Relaxed structures: Fm-3m PtIn2(111) on Fm-3m Rb2O(111)

7 cells of PtIn2(111) on 7 of Rb2O(111), with [3-2-1] along [2-31]; the film is strained by +5.0% and +5.0% in the plane and −4.6% along its normal. The learned potential PET-MAD placed the film on the substrate, for up to three pairs of terminations. DFT then relaxed up to 6 Å on each side of the interface, with the rest of the substrate held and the rest of the film rigid, and the same atoms of each slab alone.

The interface (56 In, 35 O, 28 Pt and 70 Rb atoms), relaxed in r2SCAN+rVV10:
189
Lattice="-2.3708 12.3193 0 -9.4834 -8.2129 0 0 0 46.08" pbc="T T F"
Rb -9.478 -2.742 6.717
Rb -4.736 -2.742 6.717
Rb -7.107 1.365 6.717
Rb -2.366 1.365 6.717
Rb -9.478 5.471 6.717
Rb -4.736 5.471 6.717
Rb -2.366 9.578 6.717
O -9.49 -5.475 7.886
O -7.119 -1.369 7.886
O -2.377 -1.369 7.886
O -9.49 2.737 7.886
O -4.748 2.737 7.886
O -7.119 6.844 7.886
O -2.377 6.844 7.886
Rb -7.11 -4.108 8.834
Rb -9.48 -0.002 8.834
Rb -4.739 -0.002 8.834
Rb -11.851 4.105 8.834
Rb -7.11 4.105 8.834
Rb -2.368 4.105 8.834
Rb -4.739 8.211 8.834
Rb -9.483 -5.476 10.799
Rb -7.112 -1.37 10.799
Rb -2.371 -1.37 10.799
Rb -9.483 2.737 10.799
Rb -4.742 2.737 10.799
Rb -7.112 6.843 10.799
Rb -2.371 6.843 10.799
O -7.113 -4.106 11.781
O -9.483 0 11.781
O -4.742 0 11.781
O 0 0 11.781
O -7.113 4.106 11.781
O -2.371 4.106 11.781
O -4.742 8.213 11.781
Rb -9.483 -2.738 12.749
Rb -4.742 -2.738 12.749
Rb -7.113 1.369 12.749
Rb -2.371 1.369 12.749
Rb -9.483 5.475 12.749
Rb -4.742 5.475 12.749
Rb -2.371 9.582 12.749
Rb -7.113 -4.106 14.684
Rb -9.483 0 14.684
Rb -4.742 0 14.684
Rb 0 0 14.684
Rb -7.113 4.106 14.684
Rb -2.371 4.106 14.684
Rb -4.742 8.213 14.684
O -9.483 -2.738 15.652
O -4.742 -2.738 15.652
O -7.113 1.369 15.652
O -2.371 1.369 15.652
O -9.483 5.475 15.652
O -4.742 5.475 15.652
O -2.371 9.582 15.652
Rb -9.483 -5.475 16.62
Rb -7.113 -1.369 16.62
Rb -2.371 -1.369 16.62
Rb -9.483 2.738 16.62
Rb -4.742 2.738 16.62
Rb -7.113 6.844 16.62
Rb -2.371 6.844 16.62
Rb -9.483 -2.738 18.556
Rb -4.742 -2.738 18.556
Rb -7.113 1.369 18.556
Rb -2.371 1.369 18.556
Rb -9.483 5.475 18.556
Rb -4.742 5.475 18.556
Rb -2.371 9.582 18.556
O -9.483 -5.475 19.524
O -7.113 -1.369 19.524
O -2.371 -1.369 19.524
O -9.483 2.738 19.524
O -4.742 2.738 19.524
O -7.113 6.844 19.524
O -2.371 6.844 19.524
Rb -9.438 0.024 20.527
Rb -4.788 0.015 20.532
Rb -7.098 4.048 20.519
Rb -4.756 8.219 20.457
Rb -7.136 -4.152 20.558
Rb -0.017 0.051 20.59
Rb -2.315 4.117 20.554
Rb -7.021 6.765 22.424
Rb -2.397 6.974 22.41
Rb -2.46 -1.434 22.451
Rb -7.139 -1.464 22.599
Rb -9.509 2.785 22.577
Rb -4.624 2.762 22.567
Rb -9.496 -5.439 22.811
O -6.993 -4.213 23.349
O -9.492 0.038 23.296
O -4.752 -0.024 23.302
O -7.057 4.071 23.291
O -4.754 8.216 23.251
O -0.079 -0.037 23.424
O -2.365 4.287 23.357
Rb -7.041 1.374 24.459
Rb -4.798 -2.979 24.622
Rb -4.596 5.53 24.621
Rb -2.451 9.712 24.624
Rb -9.836 -2.475 24.737
Rb -9.239 5.582 24.7
Rb -2.374 0.989 24.764
In -2.884 3.164 27.631
In -11.066 4.272 27.594
In -7.919 -3.378 27.65
In -3.549 -1.546 27.729
In -6.642 6.044 27.715
In -2.205 7.774 27.714
In -7.306 1.351 27.906
Pt -9.67 -5.484 28.228
Pt -5.247 -3.732 28.275
Pt -8.983 -0.822 28.285
Pt -4.578 0.996 28.285
Pt -8.352 3.9 28.278
Pt -3.917 5.67 28.271
Pt -3.246 10.348 28.264
In -6.99 -5.9 28.992
In -6.264 -1.214 28.985
In -1.867 0.618 28.992
In -10.055 1.76 28.985
In -5.586 3.539 28.989
In -1.172 5.248 28.994
In -4.923 8.205 28.99
In -9.617 -5.455 30.973
In -5.215 -3.697 31.002
In -8.941 -0.762 31.003
In -4.535 0.999 31.006
In -8.262 3.933 31
In -3.856 5.695 30.999
In -3.185 10.389 30.995
Pt -6.913 -5.843 31.714
Pt -6.235 -1.151 31.714
Pt -1.828 0.61 31.716
Pt -9.957 1.783 31.713
Pt -5.554 3.543 31.718
Pt -1.153 5.299 31.717
Pt -4.878 8.238 31.719
In -7.934 -3.296 32.501
In -3.531 -1.536 32.501
In -7.257 1.397 32.501
In -2.854 3.157 32.501
In -10.983 4.33 32.501
In -6.58 6.09 32.501
In -2.177 7.85 32.501
In -6.918 -5.839 34.441
In -6.241 -1.145 34.441
In -1.838 0.615 34.441
In -9.967 1.788 34.441
In -5.564 3.548 34.441
In -1.161 5.308 34.441
In -4.886 8.241 34.441
Pt -7.933 -3.296 35.228
Pt -3.53 -1.536 35.228
Pt -7.256 1.398 35.228
Pt -2.853 3.157 35.228
Pt -10.981 4.331 35.228
Pt -6.578 6.091 35.228
Pt -2.175 7.85 35.228
In -9.625 -5.444 35.979
In -5.222 -3.684 35.979
In -8.947 -0.751 35.979
In -4.544 1.009 35.979
In -8.27 3.942 35.979
In -3.867 5.702 35.979
In -3.189 10.395 35.979
In -7.928 -3.291 37.968
In -3.525 -1.531 37.968
In -7.25 1.402 37.968
In -2.847 3.162 37.968
In -10.976 4.335 37.968
In -6.573 6.095 37.968
In -2.17 7.855 37.968
Pt -9.62 -5.443 38.681
Pt -5.217 -3.683 38.681
Pt -8.942 -0.75 38.681
Pt -4.539 1.01 38.681
Pt -8.265 3.943 38.681
Pt -3.862 5.703 38.681
Pt -3.184 10.396 38.681
In -6.91 -5.833 39.336
In -6.233 -1.14 39.336
In -1.83 0.62 39.336
In -9.959 1.793 39.336
In -5.556 3.553 39.336
In -1.152 5.313 39.336
In -4.878 8.246 39.336

The strained slab of Fm-3m PtIn2(111) alone (56 In and 28 Pt atoms), relaxed in r2SCAN+rVV10:
84
Lattice="-2.3708 12.3193 0 -9.4834 -8.2129 0 0 0 25.6" pbc="T T F"
In -7.963 -3.348 6.995
In -3.56 -1.587 6.996
In -7.286 1.345 6.997
In -2.883 3.106 6.995
In -11.012 4.279 6.995
In -6.609 6.039 6.996
In -2.205 7.798 6.996
Pt -9.662 -5.493 7.614
Pt -5.259 -3.733 7.614
Pt -8.985 -0.8 7.615
Pt -4.582 0.96 7.614
Pt -8.308 3.893 7.615
Pt -3.905 5.653 7.614
Pt -3.227 10.346 7.614
In -6.949 -5.881 8.307
In -6.271 -1.188 8.307
In -1.868 0.572 8.307
In -9.997 1.745 8.307
In -5.594 3.505 8.307
In -1.191 5.265 8.307
In -4.917 8.198 8.307
In -9.623 -5.471 10.325
In -5.22 -3.711 10.325
In -8.946 -0.778 10.325
In -4.543 0.982 10.325
In -8.268 3.915 10.325
In -3.865 5.675 10.325
In -3.188 10.368 10.325
Pt -6.919 -5.862 11.035
Pt -6.242 -1.169 11.035
Pt -1.839 0.591 11.036
Pt -9.968 1.764 11.035
Pt -5.564 3.524 11.035
Pt -1.162 5.284 11.036
Pt -4.887 8.217 11.035
In -7.947 -3.318 11.825
In -3.544 -1.558 11.825
In -7.27 1.375 11.825
In -2.867 3.135 11.825
In -10.995 4.309 11.825
In -6.592 6.068 11.825
In -2.189 7.828 11.825
In -6.931 -5.86 13.765
In -6.254 -1.167 13.765
In -1.851 0.593 13.765
In -9.979 1.766 13.765
In -5.576 3.526 13.765
In -1.173 5.286 13.765
In -4.899 8.219 13.765
Pt -7.946 -3.317 14.552
Pt -3.543 -1.557 14.552
Pt -7.268 1.376 14.552
Pt -2.865 3.136 14.552
Pt -10.994 4.309 14.552
Pt -6.591 6.069 14.552
Pt -2.188 7.829 14.552
In -9.637 -5.465 15.303
In -5.234 -3.705 15.303
In -8.96 -0.772 15.303
In -4.557 0.988 15.303
In -8.282 3.921 15.303
In -3.879 5.681 15.303
In -3.202 10.374 15.303
In -7.941 -3.313 17.292
In -3.538 -1.553 17.292
In -7.263 1.38 17.292
In -2.86 3.14 17.292
In -10.989 4.313 17.292
In -6.586 6.073 17.292
In -2.183 7.833 17.292
Pt -9.632 -5.464 18.005
Pt -5.229 -3.705 18.005
Pt -8.955 -0.771 18.005
Pt -4.552 0.988 18.005
Pt -8.277 3.922 18.005
Pt -3.874 5.682 18.005
Pt -3.197 10.375 18.005
In -6.923 -5.855 18.66
In -6.245 -1.162 18.66
In -1.843 0.598 18.66
In -9.971 1.772 18.66
In -5.568 3.531 18.66
In -1.165 5.291 18.66
In -4.891 8.224 18.66
